Relaxed surfaces of Sn2PO12H6As (P-1)

Miller indices refer to the conventional cell with roughly a = 6.5 Å, b = 6.5 Å, c = 12.0 Å, alpha = 102.2°, beta = 98.1°, gamma = 90.0°. A slab's termination, or an adsorbate's site, needn't be the most stable one. Unless it was free, the lattice is the bulk crystal's, which may come from another functional.

A (001) slab (2 As, 12 H, 24 O, 2 P and 4 Sn atoms), relaxed in r2SCAN with the first 15 atoms held:
44
Lattice="6.5153 0 0 0.0011 6.5292 0 0 0 25.0856" pbc="T T F"
H 5.564 5.239 10.959
H 4.041 4.785 11.176
O 2.965 2.503 11.52
O 4.895 4.853 11.643
H 3.829 2.466 11.97
H 2.262 2.1 12.167
H 0.576 1.159 12.902
O 1.42 1.53 13.197
O 0.482 4.773 13.413
O 5.134 0.47 13.518
O 4.745 2.89 13.61
O 2.936 5.117 13.601
Sn 4.971 4.946 13.709
P 1.652 4.895 14.403
P 4.865 1.634 14.502
H 2.221 2.051 7.003
O 2.964 2.486 7.434
O 1.685 5.415 7.443
O 0.105 1.206 7.575
O 4.341 6.134 7.585
O 5.868 3.833 7.658
Sn 6.284 5.776 8.023
As 2.983 5.708 8.493
As 6.187 2.48 8.626
Sn 2.905 2.412 9.399
O 3.34 4.432 9.529
O 2.513 0.39 9.578
O 4.9 2.04 9.602
O 0.925 2.803 9.7
O 6.432 5.847 9.987
H 0.777 6.198 10.269
Sn 1.541 1.594 15.177
O 3.582 1.408 15.3
O 1.741 3.631 15.278
O 1.407 6.063 15.411
O 6.036 1.743 15.501
O 4.969 4.895 15.706
H 5.73 5.37 16.06
H 3.945 4.054 16.991
H 2.524 4.473 17.247
O 1.835 1.771 17.289
H 2.455 2.593 17.437
H 2.331 1.004 17.599
O 3.207 3.905 17.625

A (100) slab (4 As, 24 H, 48 O, 4 P and 8 Sn atoms), relaxed in r2SCAN:
88
Lattice="6.5153 0 0 2.5856 11.7729 0 0 0 26.3296" pbc="T T F"
O 3.08 4.477 6.95
H 8.532 10.395 7.132
H 3.584 3.674 7.255
O 4.118 10.379 7.283
H 6.724 9.002 7.421
H 4.729 9.588 7.383
O 7.623 10.59 7.408
O 4.68 2.368 7.531
O 5.93 8.435 7.482
H 5.443 2.965 7.631
O 1.65 6.689 7.644
O 0.518 0.71 8.129
O 6.158 4.676 8.155
As 2.88 5.662 8.16
Sn 4.961 0.581 8.27
Sn 6.211 6.658 8.265
O 4.191 6.668 8.373
P 4.194 11.445 8.428
O 2.95 0.379 8.466
H 6.998 4.33 8.486
O 2.406 4.857 9.573
O 3.905 10.693 9.736
O 6.602 7.033 10.224
O 5.16 0.832 10.26
H 0.68 1.623 10.798
H 1.982 7.564 10.771
O 4.841 5.116 11.163
O 1.462 1.402 11.32
O 2.773 7.303 11.264
Sn 2.853 5.312 11.529
O 6.182 11.007 11.468
P 4.856 0.09 11.588
As 6.155 6.075 11.56
H 2.276 2.544 11.661
Sn 4.142 11.202 11.686
H 3.522 8.485 11.762
O 2.973 3.271 11.919
H 3.839 2.829 11.953
O 7.404 5.046 11.995
O 8.628 10.97 11.956
O 4.172 9.183 12.149
H 5.024 8.714 12.25
O 4.657 1.217 12.625
O 5.797 7.182 12.778
O 3.305 5.48 13.552
O 4.445 11.445 13.705
H 4.077 3.947 14.079
O 4.93 3.479 14.18
O 1.698 7.616 14.335
O 0.474 1.691 14.373
O 6.129 9.39 14.411
H 5.263 9.832 14.377
Sn 4.96 1.46 14.644
H 5.58 4.177 14.567
P 1.66 0.799 14.741
H 6.826 10.118 14.669
As 2.947 6.586 14.77
Sn 6.249 7.349 14.8
O 2.92 1.654 14.862
O 7.64 11.26 15.01
O 6.329 5.358 15.065
O 4.26 7.546 15.166
H 8.422 11.038 15.532
H 7.12 5.098 15.559
O 1.356 0.057 16.07
O 2.5 5.628 16.106
O 5.197 1.969 16.594
O 6.696 7.805 16.757
H 2.104 8.332 17.844
O 3.566 0.509 17.864
P 4.908 1.216 17.901
O 4.911 5.994 17.957
Sn 1.555 0.308 18.06
Sn 2.891 6.004 18.065
O 5.999 0.178 18.201
As 6.222 7 18.17
O 2.944 7.986 18.175
O 7.452 5.973 18.685
H 3.659 9.697 18.698
O 3.172 4.227 18.848
O 4.422 10.293 18.799
O 1.479 2.072 18.922
H 4.373 3.073 18.947
H 2.378 3.66 18.909
O 4.983 2.282 19.047
H 5.518 8.988 19.074
H 0.57 2.266 19.197
O 6.022 8.185 19.38

A (001) slab (2 As, 12 H, 24 O, 2 P and 4 Sn atoms), relaxed in r2SCAN with the first 20 atoms held:
44
Lattice="6.5153 0 0 0.0011 6.5292 0 0 0 27.1515" pbc="T T F"
Sn 1.545 1.583 11.377
O 3.58 1.412 11.484
O 1.772 3.639 11.475
O 1.382 6.059 11.568
O 6.035 1.757 11.673
O 5.097 4.999 11.889
H 5.94 5.37 12.183
H 4.254 4.429 12.919
H 2.688 4.063 13.115
O 1.621 1.676 13.443
O 3.551 4.026 13.565
H 2.476 1.744 13.909
H 0.953 1.29 14.127
H 5.863 0.339 14.985
O 0.175 0.757 15.272
O 5.62 3.75 15.314
O 1.669 4.553 15.461
O 4.057 6.154 15.459
O 3.2 2.141 15.551
Sn 3.649 4.144 15.645
H 3.695 4.964 7.731
H 4.725 6.107 7.707
O 4.651 5.14 7.772
H 0.703 1.221 9.082
O 1.543 1.567 9.402
O 0.462 4.778 9.588
O 5.114 0.453 9.693
O 4.761 2.897 9.776
O 2.919 5.094 9.762
Sn 4.966 4.915 9.939
P 1.636 4.89 10.59
P 4.859 1.64 10.676
As 0.36 4.08 16.398
As 3.591 0.841 16.546
Sn 0.285 0.809 17.238
O 0.699 2.778 17.421
O 2.269 0.424 17.501
O 6.428 5.321 17.483
O 4.839 1.145 17.641
O 3.65 4.132 17.624
H 4.461 4.533 17.957
O 0.52 0.59 19.458
H 1.491 0.61 19.507
H 0.288 6.184 19.568

A (01-2) slab (6 As, 36 H, 72 O, 6 P and 12 Sn atoms), relaxed in r2SCAN:
132
Lattice="6.5292 0 0 -1.6006 15.6568 0 0 0 29.739" pbc="T T F"
H 5.131 10.549 7.298
O 0.36 10.562 7.271
H 5.916 2.772 7.51
O 1.124 2.788 7.648
O 4.187 10.496 7.588
O 4.95 2.734 7.737
H 0.691 15.269 8.256
H 1.6 7.175 8.372
As 0.819 10.951 8.776
P 1.504 3.165 9.024
O 1.345 12.567 9.023
O 1.884 4.68 9.193
O 0.911 15.398 9.186
O 1.547 7.447 9.295
H 2.488 0.726 9.397
H 1.727 8.448 9.382
O 2.092 9.946 9.414
Sn 4.113 10.403 9.505
O 2.745 2.341 9.574
Sn 4.815 2.705 9.649
O -0.426 10.707 9.95
O 0.342 2.89 10.059
O -1.186 13.688 10.13
O -0.533 5.905 10.454
H 3.929 7.823 10.513
H 4.669 0.127 10.6
O 4.354 8.714 10.61
Sn 0.811 13.745 10.578
Sn 1.509 5.9 10.749
O 4.911 1.064 10.814
O 2.801 14.225 10.82
O 3.573 6.275 10.864
O 3.681 11.64 11.021
O 4.505 3.972 11.151
As 4.13 13.251 11.211
P 4.814 5.47 11.325
H 0.377 11.484 11.513
H 4.658 8.781 11.616
H 1.079 3.631 11.663
H 5.361 1.05 11.778
O 0.43 15.272 11.896
O 0.731 12.275 11.956
O 1.417 4.428 12.109
O 1.347 7.409 12.103
O 5.09 5.696 12.809
O 4.555 13.465 12.811
O 5.862 0.834 13.044
O 4.968 8.698 12.993
H 1.302 11.965 13.239
H 2.044 4.22 13.291
H 5.421 9.458 13.384
H 6.233 1.605 13.504
As 0.84 15.495 13.505
P 1.61 7.649 13.594
O 2.71 1.479 13.76
O 1.746 9.169 13.788
O 2.175 14.551 13.919
O 2.872 6.912 14.081
Sn 4.926 7.119 14.242
O 1.714 11.872 14.195
Sn 4.167 14.87 14.244
O 2.516 4.157 14.252
O 0.456 7.104 14.468
H 1.769 12.773 14.557
O -0.341 14.949 14.598
H 2.451 5.038 14.656
O 0.345 2.437 15.141
H 4.082 12.348 15.083
H 4.764 4.613 15.181
O -0.452 10.283 15.271
Sn 2.366 2.517 15.495
O 4.82 5.514 15.544
Sn 1.607 10.267 15.497
O 4.017 13.229 15.487
O 3.661 10.474 15.658
O 4.358 2.836 15.82
O 5.424 0.251 15.979
O 4.788 8.218 15.951
P 4.924 9.737 16.145
H 1.901 0.125 16.235
As 5.693 1.892 16.234
H 1.112 7.928 16.355
H 4.489 13.167 16.448
H 5.231 5.421 16.5
O 2.272 0.895 16.695
O 1.565 8.688 16.745
O 1.979 3.922 16.928
O 1.443 11.691 16.93
O 5.187 9.977 17.636
O 5.117 12.958 17.63
O 6.104 2.114 17.843
O 5.802 5.111 17.783
H 2.773 0.679 17.961
H 1.875 8.605 18.123
H -1.075 13.756 18.076
H -0.373 5.902 18.226
P 1.719 11.916 18.414
As 2.403 4.135 18.528
O 2.029 13.414 18.588
O 2.853 5.747 18.718
O 3.223 0.665 18.925
O 3.733 3.161 18.919
O 2.961 11.112 18.875
Sn 5.025 11.486 18.99
H 3.465 1.603 19.139
O 2.179 8.672 19.129
Sn 5.723 3.641 19.161
H 2.605 9.563 19.226
O 0.537 11.481 19.285
O 1.19 3.698 19.609
O -0.337 14.496 19.68
O 0.43 6.679 19.789
Sn 1.718 14.681 20.09
Sn 2.421 6.983 20.234
O 3.788 15.045 20.165
H 5.646 1.004 20.342
O 4.441 7.441 20.325
H 4.806 8.938 20.356
O 4.986 9.939 20.444
O 4.649 12.706 20.546
O 5.622 1.988 20.553
O 5.188 4.82 20.716
P 5.029 14.222 20.715
As 5.714 6.435 20.963
H 4.933 10.212 21.367
H 5.843 2.117 21.483
O 1.583 14.652 22.002
O -1.12 14.599 22.091
O 2.346 6.89 22.151
H 0.618 14.614 22.229
H 1.402 6.837 22.441
O -0.355 6.824 22.468
